Relaxed structures: amorphous As33Se37Te30

A learned potential made each cell by melting and quenching, and DFT then relaxed it at 0 K.

A cell of the glass, with its volume free (As32Se36Te29), relaxed in r2SCAN+rVV10:
97
Lattice="14.3962 0 0 0 14.3962 0 0 0 14.3962" pbc="T T T"
Se 3.758 3.492 0.149
Te 2.306 7.209 0.34
As 3.086 1.2 0.483
Se 11.068 6.074 0.638
As 12.457 1.286 0.851
As 12.704 7.819 0.961
Se 6.094 0.739 1.073
Se 5.78 10.728 1.136
Se 13.876 3.225 1.217
Se 7.056 4.432 1.551
Se 0.544 13.625 1.589
Se 0.669 9.792 1.725
Te 9.473 12.692 1.822
Se 4.801 7.131 1.875
Te 9.352 9.87 2.155
Te 13.383 11.703 2.446
As 1.2 6.23 2.489
As 6.556 9.089 2.718
Se 2.586 1.834 2.774
Te 9.619 6.54 2.775
Te 8.397 2.782 2.969
Se 11.854 1.278 3.203
As 12.523 3.623 3.22
As 6.224 1.457 3.463
Te 3.551 5.795 3.615
As 0.538 8.37 3.736
As 1.378 14.383 3.689
Se 3.147 12.669 3.956
Te 11.438 9.972 4.128
Se 7.901 14.369 4.487
Se 5.906 10.39 4.629
Se 2.67 9.12 4.675
As 1.43 11.194 4.686
Se 0.001 3.637 4.771
Te 11.437 6.895 4.822
Te 7.013 6.537 4.985
Se 10.887 4.367 5.85
Te 7.672 1.964 6.156
Se 10.399 12.813 6.155
As 6.572 8.818 6.372
Se 3.463 3.702 6.461
Se 5.006 13.597 6.506
Se 8.937 9.41 6.572
Te 12.853 1.017 6.758
As 12.995 3.714 6.76
Se 2.801 0.096 6.926
Te 12.992 9.952 6.892
Te 14.243 7.452 7.08
Se 3.829 7.014 7.223
As 8.557 11.698 7.286
Te 0.628 11.801 7.27
Te 7.015 5.141 7.388
As 10.518 0.271 7.752
As 2.276 8.788 7.767
As 2.503 5.222 8.093
Te 6.511 0.345 8.212
As 3.519 2.016 8.202
As 9.189 6.34 8.307
Se 4.438 10.365 8.561
Te 1.121 2.32 9.328
As 10.158 4.298 9.459
As 9.721 11.213 9.48
Te 11.482 13.135 9.687
Se 3.923 4.66 9.996
Te 12.325 5.739 10.058
Se 2.117 7.962 10.11
Se 8.06 7.409 10.154
As 4.411 8.85 10.329
Se 1.498 11.276 10.321
As 3.787 13.86 10.433
As 1.283 13.658 10.532
Te 13.047 9.752 10.624
As 6.994 5.35 10.722
Se 7.738 11.895 10.721
Se 12.354 1.928 11.023
Te 8.315 1.842 11.266
As 2.502 3.2 11.416
Se 4.33 1.544 11.579
As 9.07 4.332 11.674
Te 11.303 7.894 11.752
As 10.547 0.885 12.343
Te 13.063 4.098 12.296
Te 3.065 10.284 12.291
Te 4.489 12.633 12.692
As 8.667 10.996 12.756
Te 5.711 6.093 12.918
As 13.783 10.488 13.049
Se 13.115 12.835 12.969
As 1.063 13.47 12.99
Se 0.996 1.459 13.377
Te 14.178 6.992 13.352
As 6.507 9.806 13.395
Se 8.351 13.056 13.927
Te 7.797 7.611 13.981
Se 11.686 9.739 14.082
Se 10.393 2.259 14.306
As 6.144 2.865 14.314

A cell of the glass, with its volume free (As34Se38Te31), relaxed in r2SCAN+rVV10:
103
Lattice="14.7137 0 0 0 14.7137 0 0 0 14.7137" pbc="T T T"
Te 9.696 9.336 0.461
As 11.149 7.178 0.744
Te 11.488 11.408 0.782
As 5.232 0.807 1.068
As 11.034 0.465 1.17
As 2.988 12.353 1.157
Te 2.333 7.789 1.29
Te 11.034 3.012 1.404
Te 5.54 8.36 1.474
As 8.487 3.301 1.842
Se 8.535 12.907 1.805
As 14.087 13.368 1.89
Te 14.416 6.931 1.996
Se 0.007 1.003 2.098
Se 4.975 2.963 2.255
Se 3.461 14.396 2.348
Se 1.204 12.087 2.823
Se 10.635 6.279 2.957
Te 5.511 10.664 3.062
As 9.715 14.532 3.199
Se 1.655 4.147 3.446
Se 8.091 1.579 3.458
As 8.693 7.585 3.53
As 2.362 9.068 3.592
Te 8.062 11.296 3.807
As 3.368 2.486 3.986
As 0.174 7.962 4.332
Te 12.917 13.136 4.263
Se 13.114 9.638 4.352
Te 12.647 1.207 4.543
Se 7.212 5.917 4.522
Se 13.117 4.489 4.592
Se 3.666 7.316 4.647
As 0.51 3.728 5.541
Se 4.819 13.252 5.55
Se 4.314 3.867 5.708
Se 9.415 8.286 5.745
As 5.223 8.606 6.005
Se 10.085 4.503 6.154
As 2.981 14.652 6.341
As 5.779 2.1 6.448
As 12.181 5.563 6.558
As 8.407 6.251 6.612
Te 10.984 0.765 6.72
As 12.778 9.279 6.738
Se 1.184 5.759 6.759
Se 3.555 10.147 6.822
Se 7.181 11.278 6.98
Te 11.147 11.358 7.266
Se 0.05 10.341 7.621
As 4.938 11.99 7.616
Se 1.899 13.136 7.886
Se 6.844 3.579 8.027
Te 5.004 6.795 7.964
Te 7.906 14.356 7.988
As 4.372 0.9 8.136
Se 12.98 4.007 8.274
Te 13.149 0.377 8.438
As 1.319 8.411 8.414
Te 2.367 2.417 8.702
As 0.346 5.068 8.923
Se 8.65 8.346 9.018
As 12.782 12.433 9.064
As 8.075 10.69 9.231
As 8.092 1.929 9.284
Se 14.314 7.295 9.628
As 6.467 7.718 9.929
Te 1.352 14.581 10.04
As 10.15 4.075 10.051
Se 2.787 9.231 10.225
Se 5.938 10.121 10.248
Se 3.926 4.612 10.608
Te 11.901 9.677 10.58
Te 11.119 13.702 10.579
Se 11.369 6.118 10.655
Te 6.756 13.543 10.723
Se 6.384 1.359 10.93
Se 8.08 5.141 10.867
Se 0.458 12.162 10.901
As 13.09 2.926 11.797
As 9.398 6.972 11.826
Te 10.06 11.348 11.789
Se 10.709 2.718 12.005
As 2.097 3.939 12.047
As 4.195 6.5 12.13
As 2.441 11.795 12.124
Se 1.881 9.405 12.395
Te 13.754 0.555 12.758
Se 1.884 6.235 12.851
Te 12.771 8.3 12.865
Te 5.655 13.267 13.447
Te 5.819 9.234 13.496
Se 3.967 1.335 13.73
Se 7.202 11.313 13.979
Se 1.537 13.009 14.048
Te 9.165 0.033 14.079
Te 13.971 4.076 14.051
Te 5.307 5.159 14.136
Te 7.629 2.355 14.224
Te 9.262 5.846 14.205
Te 13.791 10.436 14.185
As 3.208 3.539 14.292
As 0.577 1.799 14.554

A cell of the glass, with its volume free (As32Se36Te29), relaxed in r2SCAN+rVV10:
97
Lattice="14.5176 0 0 0 14.5176 0 0 0 14.5176" pbc="T T T"
Te 5.55 3.397 0.013
Te 3.515 0.093 0.476
Se 11.2 7.325 0.546
As 12.516 10.712 0.758
As 1.517 11.016 0.766
Se 1.066 6.81 0.956
Se 14.151 12.495 1.116
Se 6.835 8.311 1.175
Te 8.099 13.541 1.385
As 1.049 0.768 1.496
Se 7.369 4.41 1.66
Se 10.615 3.669 1.759
Se 1.994 2.948 1.91
As 13.035 3.623 1.875
Se 4.11 5.743 1.979
Te 11.402 0.263 2.136
Se 13.627 9.232 2.3
As 10.694 5.976 2.54
As 2.737 7.685 2.458
As 6.368 6.382 2.593
Se 2.693 11.313 2.879
Te 7.537 11.398 3.213
Se 13.337 1.578 3.311
Se 12.979 5.59 3.279
Se 10.782 11.134 3.428
As 10.419 13.41 4.188
As 12.922 10.453 4.283
Te 1.406 12.998 4.263
Se 1.435 6.956 4.37
As 5.564 12.651 4.45
Te 3.377 0.504 4.995
Se 12.145 8.289 5.082
As 3.758 4.13 5.212
Te 8.033 8.638 5.185
Te 7.502 2.509 5.375
Te 7.871 5.247 5.417
Se 4.726 10.588 5.425
Te 10.938 2.675 5.509
As 2.807 7.878 6.116
Te 12.22 13.452 6.117
Te 1.376 3.727 6.328
Se 4.534 6.189 6.278
Te 10.628 5.253 6.354
Se 6.674 13.64 6.364
As 1.398 1.115 6.638
As 8.483 12.045 6.607
Te 5.134 2.546 6.843
Se 1.206 10.689 6.788
Te 10.547 8.87 6.947
As 3.398 11.665 7.185
As 6.578 8.904 7.372
Te 12.598 2.118 7.843
Te 10.017 13.893 7.819
Se 1.325 7.177 7.864
Te 12.591 4.816 8.52
Se 7.704 10.778 8.506
Se 2.651 0.735 8.683
Te 12.782 8.977 8.86
As 1.385 9.414 8.861
Se 14.302 12.931 8.942
Se 7.726 7.533 9.025
Se 3.766 10.127 9.005
As 6.425 5.506 9.249
Se 8.28 1.273 9.918
Te 3.241 3.846 10.095
As 9.614 4.592 10.232
Te 11.346 10.88 10.35
As 12.394 13.558 10.318
As 1.054 14.481 10.329
Te 4.231 6.389 10.432
Se 13.752 1.535 10.476
As 7.61 13.732 11.055
As 10.144 2.339 11.266
Te 0.153 4.34 11.329
Se 7.543 5.127 11.364
As 11.056 6.056 11.676
As 13.705 10.889 11.674
Te 0.855 7.011 11.754
As 6.877 9.193 12.115
As 6.78 2.436 12.384
Se 9.232 8.771 12.42
Te 9.859 13.276 12.438
Te 3.323 2.201 12.539
Se 13.391 13.105 12.528
Se 6.194 0.042 12.777
Te 12.334 4.204 12.975
Se 8.977 2.564 13.366
As 9.46 6.609 13.541
Se 13.555 9.388 13.492
Se 6.568 11.211 13.493
Te 2.897 12.39 13.518
As 2.638 6.494 13.648
As 5.906 7.472 13.663
Se 3.758 8.638 13.652
Se 14.481 1.518 13.953
As 1.408 3.456 14.03
As 8.794 11.603 14.254

A cell of the glass, with its volume free (As34Se38Te31), relaxed in r2SCAN+rVV10:
103
Lattice="14.7955 0 0 0 14.7955 0 0 0 14.7955" pbc="T T T"
Te 5.638 5.733 0.583
Te 5.919 1.827 0.656
Se 10.033 11.963 0.663
Se 10.84 1.338 0.841
As 8.53 13.84 0.763
As 3.988 0.026 0.933
As 13.229 1.135 0.851
Se 6.438 12.621 1.009
As 2.421 3.128 1.41
Te 11.727 8.746 1.866
Te 13.387 13.395 1.934
Te 7.98 5.184 2.028
Te 11.721 5.962 2.035
As 0.065 3.739 2.122
Te 14.346 9.506 2.285
Te 4.001 8.443 2.378
Te 1.286 13.263 2.63
Se 1.168 5.638 3.147
Te 7.463 9.176 3.201
Te 10.252 1.474 3.369
Te 5.822 1.762 3.51
Te 3.581 10.889 3.51
Te 9.054 13.772 3.572
Se 4.398 4.944 3.934
Se 14.529 2.199 3.989
As 6.658 4.199 4.12
Se 11.053 11.293 4.203
Te 6.305 11.497 4.234
As 2.005 1.509 4.344
As 14.159 6.686 4.321
As 4.323 7.245 4.708
As 14.521 10.166 4.842
Se 6.763 7.667 5.088
As 1.635 14.023 5.224
As 12.182 9.377 5.284
Se 3.996 13.81 5.257
Se 0.839 8.14 5.577
Te 12.943 13.834 5.757
Se 13.65 4.99 6.011
As 10.678 12.514 6.242
Te 8.578 1.477 6.257
Se 9.525 3.874 6.439
Se 10.431 6.749 6.38
Te 5.144 1.769 6.598
Te 2.533 2.835 6.582
As 6.308 10.634 6.832
As 7.448 5.146 6.932
Se 4.057 9.918 7.066
As 12.662 6.743 7.328
Te 13.425 1.111 7.493
Te 11.713 10.408 7.648
Te 6.093 13.055 7.824
Se 6.103 3.619 8.169
Te 2.943 6.376 8.343
Te 9.39 8.15 8.363
Te 9.835 0.487 8.553
As 4.895 8.173 8.581
Se 14.471 12.599 8.634
Se 0.58 9.363 8.736
Se 2.239 0.063 8.802
Se 7.875 6.075 9.107
As 12.193 5.296 9.314
Te 8.341 12.536 9.384
As 3.537 1.919 9.595
Se 14.456 4.443 9.6
As 14.016 14.671 9.781
As 9.421 2.775 9.954
As 1.831 7.852 10.193
Te 7.479 9.937 10.34
As 0.656 11.165 10.326
As 3.357 13.381 10.446
Se 3.93 8.98 10.642
Se 11.781 13.915 10.655
Se 4.91 0.352 10.968
Se 12.612 6.939 11.037
Se 11.537 2.768 11.141
Se 1.992 2.788 11.279
Se 5.166 4.596 11.446
Se 13.325 10.811 11.53
As 14.654 5.796 11.648
Se 7.966 1.972 11.666
Se 8.582 5.667 12.04
Se 1.594 13.69 12.125
As 11.302 0.719 12.409
As 3.796 3.149 12.827
As 7.08 3.964 12.795
Se 8.433 13.718 12.828
As 8.265 10.091 12.865
Se 10.081 8.574 12.986
Se 4.51 11.713 12.975
As 9.94 11.942 13.014
Se 1.694 9.753 13.236
Se 13.58 0.869 13.278
As 14.113 9.745 13.594
Se 14.023 4.69 13.774
As 2.291 12.083 13.8
As 5.464 13.773 13.913
Te 13.616 12.31 13.982
As 8.749 6.886 14.119
Te 6.479 8.232 14.231
Te 2.507 4.963 14.26
Te 11.506 5.049 14.26
Se 2.066 1.238 14.748

A cell of the glass, with its volume free (As32Se36Te29), relaxed in r2SCAN+rVV10:
97
Lattice="14.4038 0 0 0 14.4038 0 0 0 14.4038" pbc="T T T"
Te 11.707 14.138 0.523
Te 7.316 12.195 0.736
Se 11.105 7.975 0.829
Se 2.279 1.736 1.084
Se 0.372 8.211 1.186
As 0.418 10.61 1.215
Te 8.222 4.615 1.394
Te 3.598 12.556 1.517
Te 4.922 6.765 1.646
As 9.369 10.794 1.595
Se 1.526 5.332 2.16
Te 9.56 2.432 2.478
As 6.176 0.834 2.768
As 3.835 4.662 2.799
Se 8.155 9.119 2.84
Se 2.306 10.78 2.82
As 2.533 0.142 2.869
Te 12.702 10.81 3.034
Se 12.615 4.695 3.075
As 6.58 12.772 3.231
As 0.391 3.803 3.594
As 3.554 7.888 3.684
Se 13.946 14.299 3.656
Se 11.698 0.396 4.247
Se 4.27 0.992 4.283
Se 8.748 12.807 4.349
As 7.866 1.713 4.369
Te 6.715 4.084 4.44
Te 12.804 8.405 4.362
Se 5.198 9.372 4.568
As 0.025 12.147 4.839
As 11.246 4.164 4.97
Se 3.896 5.814 4.968
As 9.37 9.41 4.951
Se 8.612 7.188 5.574
As 12.526 2.146 5.699
Te 0.802 8.656 5.707
Te 0.924 4.806 6.104
Te 7.846 11.236 6.185
Se 12.521 12.273 6.332
Se 1.969 2.432 6.533
Te 3.712 9.983 6.726
Te 2.061 13.226 6.663
Te 12.589 5.508 6.835
Te 6.117 0.01 7.049
Te 6.096 3.502 7.134
As 0.383 0.715 7.243
As 10.136 6.83 7.425
As 9.269 2.732 7.678
Se 11.601 1.832 7.888
Se 10.761 8.993 7.862
Te 8.663 0.182 8.067
Te 6.214 6.181 8.121
Se 5.789 9.648 8.337
As 13.673 11.762 8.328
Te 13.838 9.022 8.612
Se 2.308 6.665 8.712
As 4.123 0.474 8.771
Te 1.957 10.18 9.41
As 3.206 4.524 9.484
Se 11.578 11.817 9.524
Se 0.713 0.348 9.64
As 6.243 11.579 9.841
As 3.935 12.617 9.819
Se 8.995 3.435 9.898
Te 14.32 4.254 10.116
Te 8.877 6.229 10.079
Te 8.635 9.165 10.187
Se 5.303 5.419 10.374
As 3.269 8.097 10.38
Se 5.01 1.866 10.557
As 13.417 1.811 10.66
As 12.317 9.937 10.893
Se 11.322 6.342 11.058
Se 2.002 4.377 11.573
Se 7.522 0.14 11.735
As 6.675 8.443 11.809
As 3.172 1.131 11.972
Te 9.002 12.49 11.956
Se 5.799 10.698 12.064
Se 3.77 13.198 12.15
Te 11.537 13.509 12.222
Se 1.962 7.764 12.439
Se 11.108 2.847 12.672
Te 13.835 11.266 12.65
Se 0.039 1.4 12.802
Te 2.111 10.263 12.9
As 11.041 5.264 13.212
As 7.287 3.604 13.506
Se 13.36 5.501 13.845
As 13.125 7.939 13.846
Se 4.878 3.747 13.929
Se 7.743 8.063 13.937
As 9.732 9.447 13.905
Te 7.789 1.076 14.168
As 4.324 1.409 14.208
As 12.691 2.127 14.349

A cell of the glass, with its volume free (As34Se38Te31), relaxed in r2SCAN+rVV10:
103
Lattice="14.6693 0 0 0 14.6693 0 0 0 14.6693" pbc="T T T"
Te 12.406 1.081 0.237
Se 9.992 4.26 0.24
As 5.04 10.985 0.249
As 14.464 2.737 0.716
Te 4.437 5.225 0.876
Se 6.337 12.917 0.926
Te 13.735 8.553 1.068
Se 3.515 1.13 1.276
As 1.219 0.625 1.416
As 0.665 6.48 1.442
Te 7.418 8.002 1.386
As 5.947 3.288 1.784
As 12.425 12.695 1.887
Se 10.009 10.169 2.029
Se 3.575 11.286 2.184
Se 2.348 7.786 2.574
Se 0.071 12.515 2.605
As 4.952 13.15 2.913
Te 7.614 4.833 3.013
Se 10.756 6.763 3.159
As 3.779 6.018 3.307
Te 1.85 3.754 3.36
As 9.037 8.491 3.446
As 11.826 10.823 3.418
Te 9.883 14.598 3.441
Se 11.037 3.368 3.494
Te 14.24 5.382 3.551
Te 4.616 2.101 3.836
Se 13.732 1.217 3.929
Te 5.375 8.313 3.894
Se 6.763 12.333 4.4
As 14.24 13.656 4.712
As 11.493 1.434 4.867
As 7.984 3.051 4.953
As 11.173 5.193 5.094
Te 10.621 12.507 5.11
Se 1.89 13.934 5.29
Te 14.315 8.08 5.437
Se 14.428 10.658 5.655
Te 6.737 6.936 5.822
Se 5.804 3.312 5.917
Se 2.894 10.588 6.114
As 0.937 3.55 6.317
Se 9.189 4.656 6.375
Te 2.307 7.772 6.466
As 5.185 10.178 6.458
Te 6.092 13.67 6.457
Te 10.761 9.484 6.693
Se 13.154 3.364 7.37
Se 2.01 5.285 7.503
As 1.078 14.661 7.455
Se 9.001 1.119 7.587
Se 2.297 2.079 7.617
Se 14.408 11.409 7.907
Te 5.288 7.971 8.005
Te 8.52 10.394 8.015
As 9.208 13.231 8.224
As 12.64 8.59 8.316
Se 5.758 11.797 8.253
Se 11.46 6.438 8.468
As 3.011 13.518 8.545
As 10.572 2.354 8.84
As 7.245 3.428 8.758
As 13.504 5.21 8.792
As 1.937 11.256 8.921
Te 11.745 13.359 8.913
Se 5.983 1.472 9.513
Se 5.765 4.956 9.89
Se 0.504 8.299 10.056
Se 9.167 3.687 10.262
Se 11.908 9.717 10.323
Se 8.175 13.477 10.412
As 4.35 3.012 10.472
As 11.288 0.601 10.595
Se 8.666 8.082 10.657
Te 2.69 0.239 10.812
Te 13.76 1.352 10.847
Se 2.083 5.2 11.03
As 2.591 7.563 11.019
Te 0.374 12.129 10.955
Te 12.749 4.115 11.263
As 6.647 9.21 11.339
As 9.339 11.615 11.443
As 13.995 9.765 11.587
Te 11.701 6.847 12.155
Te 7.172 1.168 12.447
As 8.446 6.608 12.598
As 0.279 5.048 12.654
Se 6.096 7.461 12.892
Se 7.638 10.828 12.94
Se 3.673 11.621 12.96
Te 4.928 2.716 13.063
Te 10.655 13.227 13.182
As 3.386 14.009 13.296
Se 1.173 3.002 13.445
As 10.435 2.332 13.597
Te 2.675 7.902 13.683
Se 1.099 13.927 14.056
Te 12.514 11.43 14.211
Se 9.419 7.985 14.325
Te 1.168 10.042 14.519
Se 8.529 1.221 14.646
Te 12.157 5.535 14.554
